Relaxed surfaces of Ta6N2Au3 (C2/m)

Miller indices refer to the conventional cell with roughly a = 5.2 Å, b = 9.1 Å, c = 14.3 Å, beta = 97.0°. A slab's termination, or an adsorbate's site, needn't be the most stable one. Unless it was free, the lattice is the bulk crystal's, which may come from another functional.

A (001) slab (6 Au, 4 N and 12 Ta atoms), relaxed in r2SCAN:
22
Lattice="5.2553 0 0 -2.6238 4.5534 0 0 0 26.7076" pbc="T T F"
Au 0.871 1.507 7.473
Au 3.5 3.045 7.473
Au 0.89 4.553 7.473
Ta 4.341 1.584 9.683
Ta 1.714 2.966 9.685
Ta -0.795 4.552 9.683
N 0 0 10.853
Ta 3.509 0 12.099
Ta 0.874 1.513 12.099
Ta -1.752 3.041 12.099
N 2.628 1.518 13.354
N 0.003 3.035 13.354
Ta 1.746 0 14.609
Ta -0.872 1.513 14.609
Ta 1.757 3.041 14.609
N 0 0 15.855
Ta 3.426 0.002 17.024
Ta 0.917 1.587 17.022
Ta -1.709 2.969 17.024
Au 1.741 0.001 19.235
Au -0.869 1.509 19.235
Au 1.76 3.046 19.235

A (001) slab with H added as an adsorbate (18 Au, 1 H, 12 N and 36 Ta atoms), relaxed in r2SCAN with the first 36 atoms held:
67
Lattice="-7.8791 4.5534 0 -0.0076 -9.1068 0 0 0 26.7076" pbc="T T F"
Au -1.763 -6.062 6.223
Au -4.373 -4.554 6.223
Au -7.016 -3.046 6.223
Au -1.76 -3.046 6.223
Au -4.386 -1.509 6.223
Au -6.996 -0.001 6.223
Au -1.741 -0.001 6.223
Au -4.384 1.507 6.223
Au -7.01 3.045 6.223
Ta -0.922 -7.523 8.433
Ta -3.549 -6.141 8.435
Ta -6.058 -4.555 8.433
Ta -0.802 -4.555 8.433
Ta -3.546 -2.969 8.433
Ta -6.173 -1.587 8.435
Ta -0.917 -1.587 8.435
Ta -3.426 -0.002 8.433
Ta -6.17 1.584 8.433
N -2.632 -4.554 9.603
N -5.256 0 9.603
N 0 0 9.603
Ta -1.76 -6.066 10.849
Ta -4.378 -4.553 10.849
Ta -7.013 -3.041 10.849
Ta -1.757 -3.041 10.849
Ta -4.383 -1.513 10.849
Ta -7.001 0 10.849
Ta -1.746 0 10.849
Ta -4.381 1.513 10.849
Ta -7.007 3.041 10.849
N -0.005 -6.071 12.104
N -5.258 -3.035 12.104
N -0.003 -3.035 12.104
N -2.628 -1.518 12.104
N -2.627 1.518 12.104
N -5.252 3.035 12.104
Ta -3.511 0 13.347
Ta -0.876 -7.595 13.357
Ta -3.507 -6.066 13.361
Ta -6.138 -4.553 13.365
Ta -0.886 -4.553 13.357
Ta -3.504 -3.04 13.361
Ta -6.131 -1.513 13.357
Ta -0.87 -1.511 13.358
Ta -6.128 1.513 13.356
N -7.882 -4.553 14.611
N -2.636 -4.553 14.606
N -5.263 0 14.612
Ta -4.323 -1.578 15.743
Ta -1.88 0.001 15.739
Ta -4.321 1.579 15.742
Ta -1.723 -6.13 15.779
Ta -4.457 -4.553 15.803
Ta -6.971 -2.966 15.78
Ta -1.72 -2.976 15.778
Ta -7.106 0.002 15.757
Ta -6.966 2.968 15.782
Au -0.885 -7.613 17.955
Au -3.504 -6.072 17.98
Au -6.14 -4.553 18
Au -0.89 -4.553 17.994
Au -3.502 -3.038 17.98
Au -6.126 -1.515 17.951
Au -0.88 -1.494 17.954
Au -6.123 1.515 17.953
Au -3.552 -0.001 18.088
H -3.581 -0.003 19.731

A (001) slab with H added as an adsorbate (18 Au, 1 H, 12 N and 36 Ta atoms), relaxed in r2SCAN with the first 36 atoms held:
67
Lattice="-7.8791 4.5534 0 -0.0076 -9.1068 0 0 0 26.7076" pbc="T T F"
Au -1.763 -6.062 6.223
Au -4.373 -4.554 6.223
Au -7.016 -3.046 6.223
Au -1.76 -3.046 6.223
Au -4.386 -1.509 6.223
Au -6.996 -0.001 6.223
Au -1.741 -0.001 6.223
Au -4.384 1.507 6.223
Au -7.01 3.045 6.223
Ta -0.922 -7.523 8.433
Ta -3.549 -6.141 8.435
Ta -6.058 -4.555 8.433
Ta -0.802 -4.555 8.433
Ta -3.546 -2.969 8.433
Ta -6.173 -1.587 8.435
Ta -0.917 -1.587 8.435
Ta -3.426 -0.002 8.433
Ta -6.17 1.584 8.433
N -2.632 -4.554 9.603
N -5.256 0 9.603
N 0 0 9.603
Ta -1.76 -6.066 10.849
Ta -4.378 -4.553 10.849
Ta -7.013 -3.041 10.849
Ta -1.757 -3.041 10.849
Ta -4.383 -1.513 10.849
Ta -7.001 0 10.849
Ta -1.746 0 10.849
Ta -4.381 1.513 10.849
Ta -7.007 3.041 10.849
N -0.005 -6.071 12.104
N -5.258 -3.035 12.104
N -0.003 -3.035 12.104
N -2.628 -1.518 12.104
N -2.627 1.518 12.104
N -5.252 3.035 12.104
Ta -6.129 -1.511 13.349
Ta -3.512 0 13.348
Ta -0.879 -7.595 13.359
Ta -3.505 -6.068 13.361
Ta -6.139 -4.551 13.363
Ta -0.884 -4.555 13.361
Ta -3.501 -3.044 13.358
Ta -0.878 -1.513 13.364
Ta -6.128 1.515 13.36
N -0.009 -9.104 14.607
N -2.631 -4.554 14.609
N -5.255 -0.001 14.62
Ta -4.322 -1.617 15.715
Ta -7.102 -0.028 15.746
Ta -4.306 1.586 15.746
Ta -1.724 -6.127 15.796
Ta -4.462 -4.567 15.789
Ta -1.702 -2.974 15.788
Ta -6.985 -2.94 15.782
Ta -1.846 0.027 15.782
Ta -6.966 2.971 15.772
Au -6.148 1.548 17.921
Au -0.887 -7.581 18.006
Au -3.502 -6.085 18.005
Au -0.871 -4.567 18.006
Au -6.158 -4.532 17.98
Au -3.467 -3.104 17.967
Au -6.034 -1.491 17.991
Au -0.885 -1.487 17.979
Au -3.577 -0.072 17.992
H -4.83 -0.737 19.252
